Relaxed structures from a DFT study of the Σ39 (752)[-111] symmetric tilt grain boundary in bcc Ta

They can include metastable forms and reference structures, such as a clean host or a free molecule. Learned potentials proposed many of the starting structures, and made any amorphous part.

One form of the boundary (Ta74), relaxed in r2SCAN:
74
Lattice="2.8621 0 0 0 16.8513 0 0 0 27.8858" pbc="T T T"
Ta 0.888 6.289 0.493
Ta 1.794 15.963 0.648
Ta 2.809 8.84 1.225
Ta 0.864 1.803 1.454
Ta 1.803 11.421 1.803
Ta 2.812 4.362 2.394
Ta 0.921 14.021 2.51
Ta 1.756 6.889 3.114
Ta 2.722 16.602 3.139
Ta 1.046 9.494 4.006
Ta 1.823 2.395 4.082
Ta 2.826 12.028 4.271
Ta 0.891 4.861 5.266
Ta 2.002 14.596 5.284
Ta 0.697 0.208 5.592
Ta 2.421 7.38 5.659
Ta 2.754 2.632 6.717
Ta 1.52 12.268 6.66
Ta 0.081 9.786 7.003
Ta 1.97 0.179 7.977
Ta 0.946 7.309 8.076
Ta 0.177 14.446 8.217
Ta 2.006 4.801 8.31
Ta 0.893 11.816 9.168
Ta 0.318 2.327 9.463
Ta 1.966 9.275 9.851
Ta 1.003 16.357 10.336
Ta 0.024 6.718 10.581
Ta 1.956 13.767 10.956
Ta 1.121 4.193 11.231
Ta 0.01 11.212 11.76
Ta 2.026 1.574 12.022
Ta 1.001 8.656 12.514
Ta 0.06 15.715 12.819
Ta 1.996 6.094 13.178
Ta 0.99 13.12 13.616
Ta 0.119 3.491 13.858
Ta 1.975 10.563 14.436
Ta 1.068 0.888 14.591
Ta 0.053 8.011 15.168
Ta 1.998 15.048 15.397
Ta 1.059 5.43 15.746
Ta 0.05 12.49 16.337
Ta 1.941 2.831 16.453
Ta 0.14 0.25 17.082
Ta 1.106 9.963 17.057
Ta 1.816 7.357 17.949
Ta 1.039 14.456 18.025
Ta 0.036 4.823 18.214
Ta 0.86 2.255 19.226
Ta 1.971 11.991 19.209
Ta 2.165 16.644 19.535
Ta 0.441 9.471 19.602
Ta 1.342 4.584 20.603
Ta 0.108 14.219 20.659
Ta 2.781 7.065 20.946
Ta 0.892 16.673 21.92
Ta 1.916 9.542 22.019
Ta 2.685 2.405 22.16
Ta 0.856 12.05 22.253
Ta 1.969 5.036 23.111
Ta 2.544 14.524 23.406
Ta 0.896 7.576 23.794
Ta 1.859 0.494 24.279
Ta 2.838 10.134 24.524
Ta 0.906 3.084 24.899
Ta 1.741 12.658 25.174
Ta 2.852 5.64 25.703
Ta 0.836 15.277 25.965
Ta 1.861 8.196 26.457
Ta 2.802 1.136 26.762
Ta 0.866 10.757 27.12
Ta 1.872 3.732 27.559
Ta 2.743 13.36 27.801

One form of the boundary (Ta74), relaxed in r2SCAN:
74
Lattice="2.8621 0 0 0 16.8513 0 0 0 27.8866" pbc="T T T"
Ta 0 12.639 0.015
Ta 0.969 5.524 0.316
Ta 1.892 15.201 0.889
Ta 2.84 8.123 1.01
Ta 0.986 0.963 1.626
Ta 1.852 10.739 1.802
Ta 0.051 3.566 2.241
Ta 0.907 13.27 2.756
Ta 1.973 6.196 2.902
Ta 2.771 15.816 3.454
Ta 0.858 8.722 3.575
Ta 2.036 1.709 4.328
Ta 2.761 11.33 4.42
Ta 1.228 4.373 4.718
Ta 1.806 13.814 5.606
Ta 2.852 6.656 5.754
Ta 0.761 16.483 5.863
Ta 1.945 9.278 6.053
Ta 0.428 3.072 6.809
Ta 0.428 11.498 7.163
Ta 1.945 0.852 7.92
Ta 0.761 8.057 8.109
Ta 2.852 15.081 8.219
Ta 1.806 5.388 8.367
Ta 1.228 12.799 9.255
Ta 2.761 2.904 9.552
Ta 2.036 10.134 9.645
Ta 0.858 0.296 10.398
Ta 2.771 7.39 10.519
Ta 1.973 14.622 11.071
Ta 0.907 4.845 11.217
Ta 0.051 11.992 11.732
Ta 1.852 2.313 12.171
Ta 0.986 9.389 12.347
Ta 2.84 16.548 12.962
Ta 1.892 6.776 13.084
Ta 0.969 13.949 13.657
Ta 0 4.213 13.958
Ta 1.893 11.328 14.26
Ta 0.97 1.65 14.832
Ta 0.022 8.729 14.954
Ta 1.876 15.889 15.569
Ta 1.01 6.112 15.745
Ta 2.811 13.285 16.184
Ta 1.955 3.581 16.699
Ta 0.889 10.655 16.845
Ta 0.091 1.036 17.397
Ta 2.004 8.13 17.518
Ta 0.826 15.143 18.271
Ta 0.101 5.522 18.364
Ta 1.634 12.478 18.661
Ta 1.056 3.038 19.549
Ta 0.01 10.196 19.697
Ta 2.101 0.369 19.807
Ta 0.917 7.574 19.996
Ta 2.434 13.779 20.753
Ta 2.434 5.353 21.107
Ta 0.917 15.999 21.863
Ta 2.101 8.794 22.053
Ta 0.01 1.77 22.162
Ta 1.056 11.463 22.31
Ta 1.634 4.053 23.198
Ta 0.101 13.947 23.496
Ta 0.826 6.717 23.588
Ta 2.004 16.555 24.342
Ta 0.091 9.461 24.462
Ta 0.889 2.229 25.014
Ta 1.955 12.007 25.16
Ta 2.811 4.86 25.675
Ta 1.01 14.538 26.114
Ta 1.876 7.463 26.29
Ta 0.022 0.303 26.906
Ta 0.97 10.076 27.027
Ta 1.893 2.902 27.6

One form of the boundary (Ta74), relaxed in r2SCAN:
74
Lattice="2.8621 0 0 0 16.8513 0 0 0 27.9033" pbc="T T T"
Ta 1.147 4.18 0.446
Ta 1.963 13.776 0.701
Ta 0.069 6.718 1.089
Ta 1.009 16.38 1.328
Ta 1.988 9.272 1.831
Ta 0.209 2.257 2.193
Ta 0.905 11.808 2.502
Ta 2.206 4.782 3.313
Ta 0.186 14.419 3.442
Ta 0.952 7.28 3.614
Ta 2.024 0.11 3.724
Ta 0.085 9.786 4.666
Ta 1.275 2.623 4.822
Ta 1.513 12.271 5.021
Ta 2.382 7.419 6.033
Ta 0.594 0.262 6.095
Ta 0.693 4.893 6.364
Ta 1.981 14.62 6.381
Ta 2.814 12.032 7.404
Ta 1.937 2.452 7.563
Ta 1.025 9.5 7.684
Ta 2.711 16.594 8.535
Ta 1.705 6.874 8.569
Ta 0.908 14.018 9.152
Ta 2.792 4.367 9.303
Ta 1.783 11.416 9.869
Ta 0.861 1.804 10.189
Ta 2.777 8.835 10.457
Ta 1.786 15.965 11.012
Ta 0.852 6.29 11.191
Ta 2.727 13.351 11.751
Ta 1.852 3.722 12.002
Ta 0.834 10.76 12.443
Ta 2.8 1.134 12.789
Ta 1.826 8.195 13.111
Ta 0.833 15.274 13.563
Ta 2.832 5.639 13.865
Ta 1.715 12.671 14.397
Ta 0.9 3.075 14.652
Ta 2.793 10.133 15.041
Ta 1.853 0.471 15.279
Ta 0.874 7.579 15.783
Ta 2.653 14.594 16.145
Ta 1.957 5.043 16.454
Ta 0.656 12.069 17.264
Ta 2.676 2.433 17.394
Ta 1.91 9.571 17.566
Ta 0.838 16.741 17.675
Ta 2.777 7.065 18.617
Ta 1.587 14.228 18.774
Ta 1.349 4.58 18.973
Ta 0.48 9.432 19.985
Ta 2.268 16.589 20.047
Ta 0.881 2.231 20.333
Ta 2.169 11.958 20.316
Ta 0.048 4.819 21.355
Ta 0.926 14.399 21.514
Ta 1.837 7.352 21.636
Ta 0.151 0.257 22.487
Ta 1.157 9.978 22.521
Ta 1.954 2.834 23.104
Ta 0.07 12.484 23.255
Ta 1.08 5.435 23.821
Ta 2.002 15.047 24.141
Ta 0.085 8.016 24.409
Ta 1.076 0.886 24.964
Ta 2.01 10.562 25.143
Ta 0.136 3.5 25.703
Ta 1.01 13.13 25.953
Ta 2.028 6.092 26.394
Ta 0.063 15.717 26.741
Ta 1.036 8.656 27.062
Ta 2.029 1.577 27.515
Ta 0.03 11.213 27.816

The cleaved cell (Ta74, net moment 1.8 μB), relaxed in r2SCAN:
74
Lattice="2.8621 0 0 0 16.8513 0 0 0 40.8858" pbc="T T F"
Ta 1.924 12.423 6.979
Ta 1.002 2.731 7.297
Ta 0.107 9.967 7.636
Ta 2.016 0.245 7.883
Ta 0.986 7.404 8.305
Ta 0.121 14.458 8.568
Ta 2.048 4.749 8.94
Ta 1.024 11.871 9.452
Ta 0.096 2.141 9.734
Ta 1.987 9.269 10.167
Ta 1.057 16.371 10.405
Ta 0.082 6.681 10.821
Ta 1.995 13.808 11.245
Ta 1.054 4.106 11.566
Ta 0.068 11.21 12.038
Ta 2.016 1.484 12.277
Ta 1.035 8.617 12.773
Ta 0.127 15.709 13.04
Ta 2.022 6.057 13.457
Ta 1.053 13.121 13.886
Ta 0.114 3.455 14.14
Ta 2.013 10.542 14.696
Ta 1.086 0.831 14.854
Ta 0.091 7.986 15.414
Ta 2.053 15.019 15.665
Ta 1.073 5.404 16.025
Ta 0.1 12.472 16.603
Ta 1.961 2.793 16.715
Ta 1.16 9.95 17.299
Ta 0.178 0.213 17.351
Ta 1.848 7.331 18.199
Ta 1.089 14.437 18.302
Ta 0.051 4.792 18.482
Ta 0.88 2.229 19.5
Ta 2.016 11.976 19.488
Ta 0.485 9.449 19.834
Ta 2.202 16.62 19.81
Ta 1.363 4.568 20.865
Ta 0.143 14.207 20.944
Ta 2.796 7.058 21.185
Ta 1.953 9.551 22.245
Ta 0.925 16.662 22.192
Ta 2.703 2.385 22.428
Ta 0.896 12.057 22.545
Ta 1.99 5.014 23.366
Ta 2.585 14.523 23.711
Ta 0.913 7.575 24.009
Ta 1.889 0.448 24.57
Ta 0.002 10.15 24.755
Ta 0.919 3.037 25.167
Ta 1.78 12.665 25.494
Ta 2.855 5.618 25.918
Ta 0.856 15.257 26.3
Ta 1.881 8.213 26.639
Ta 2.822 1.082 27.058
Ta 0.894 10.778 27.39
Ta 1.881 3.682 27.798
Ta 2.751 13.354 28.161
Ta 0.894 6.275 28.535
Ta 1.812 15.956 28.9
Ta 2.788 8.872 29.262
Ta 0.878 1.744 29.637
Ta 1.8 11.432 30.059
Ta 2.8 4.317 30.435
Ta 0.851 14.018 30.764
Ta 1.834 6.925 31.104
Ta 2.758 16.64 31.447
Ta 0.923 9.519 31.923
Ta 1.863 2.393 32.294
Ta 2.699 12.152 32.597
Ta 0.892 5.032 32.957
Ta 1.838 14.74 33.275
Ta 2.742 7.513 33.553
Ta 0.785 0.359 33.907

The cleaved cell (Ta74, net moment 2.2 μB), relaxed in r2SCAN:
74
Lattice="2.8621 0 0 0 16.8513 0 0 0 40.8858" pbc="T T F"
Ta 1.94 12.398 6.622
Ta 0.091 9.943 7.291
Ta 1.791 0.146 7.622
Ta 1.025 7.401 8.007
Ta 0.12 14.438 8.228
Ta 1.949 4.813 8.62
Ta 1.017 11.862 9.094
Ta 0.11 2.142 9.246
Ta 1.982 9.274 9.839
Ta 0.988 16.387 10.069
Ta 0.074 6.676 10.506
Ta 1.961 13.801 10.893
Ta 1.034 4.072 11.123
Ta 0.053 11.21 11.696
Ta 1.985 1.493 11.88
Ta 1.024 8.607 12.438
Ta 0.098 15.725 12.664
Ta 1.989 6.031 13.093
Ta 1.03 13.12 13.526
Ta 0.099 3.437 13.732
Ta 1.996 10.535 14.346
Ta 1.071 0.838 14.47
Ta 0.067 7.976 15.067
Ta 2.026 15.023 15.298
Ta 1.053 5.385 15.637
Ta 0.082 12.472 16.243
Ta 1.932 2.784 16.335
Ta 1.14 9.95 16.944
Ta 0.157 0.211 16.974
Ta 1.821 7.332 17.842
Ta 1.068 14.441 17.935
Ta 0.02 4.792 18.094
Ta 0.855 2.23 19.119
Ta 1.997 11.982 19.121
Ta 2.183 16.628 19.443
Ta 0.47 9.46 19.484
Ta 1.333 4.566 20.481
Ta 0.122 14.211 20.577
Ta 2.773 7.057 20.814
Ta 0.902 16.661 21.826
Ta 1.934 9.551 21.889
Ta 2.67 2.385 22.045
Ta 0.87 12.055 22.173
Ta 1.959 5.017 22.983
Ta 2.556 14.52 23.34
Ta 0.896 7.578 23.644
Ta 1.857 0.448 24.2
Ta 2.851 10.151 24.398
Ta 0.893 3.044 24.784
Ta 1.756 12.663 25.129
Ta 2.828 5.625 25.533
Ta 0.835 15.248 25.937
Ta 1.867 8.214 26.28
Ta 2.787 1.071 26.677
Ta 0.88 10.776 27.038
Ta 1.842 3.688 27.394
Ta 2.741 13.344 27.797
Ta 0.88 6.291 28.166
Ta 1.795 15.932 28.526
Ta 2.768 8.876 28.918
Ta 0.859 1.726 29.247
Ta 1.795 11.424 29.717
Ta 2.761 4.34 29.991
Ta 0.839 14.008 30.409
Ta 1.779 6.928 30.769
Ta 2.766 16.614 31.098
Ta 0.886 9.516 31.586
Ta 1.817 2.379 31.812
Ta 2.718 12.147 32.264
Ta 0.918 4.971 32.627
Ta 1.798 14.734 32.912
Ta 2.589 7.532 33.22
Ta 0.883 0.456 33.62
Ta 2.736 2.934 34.264
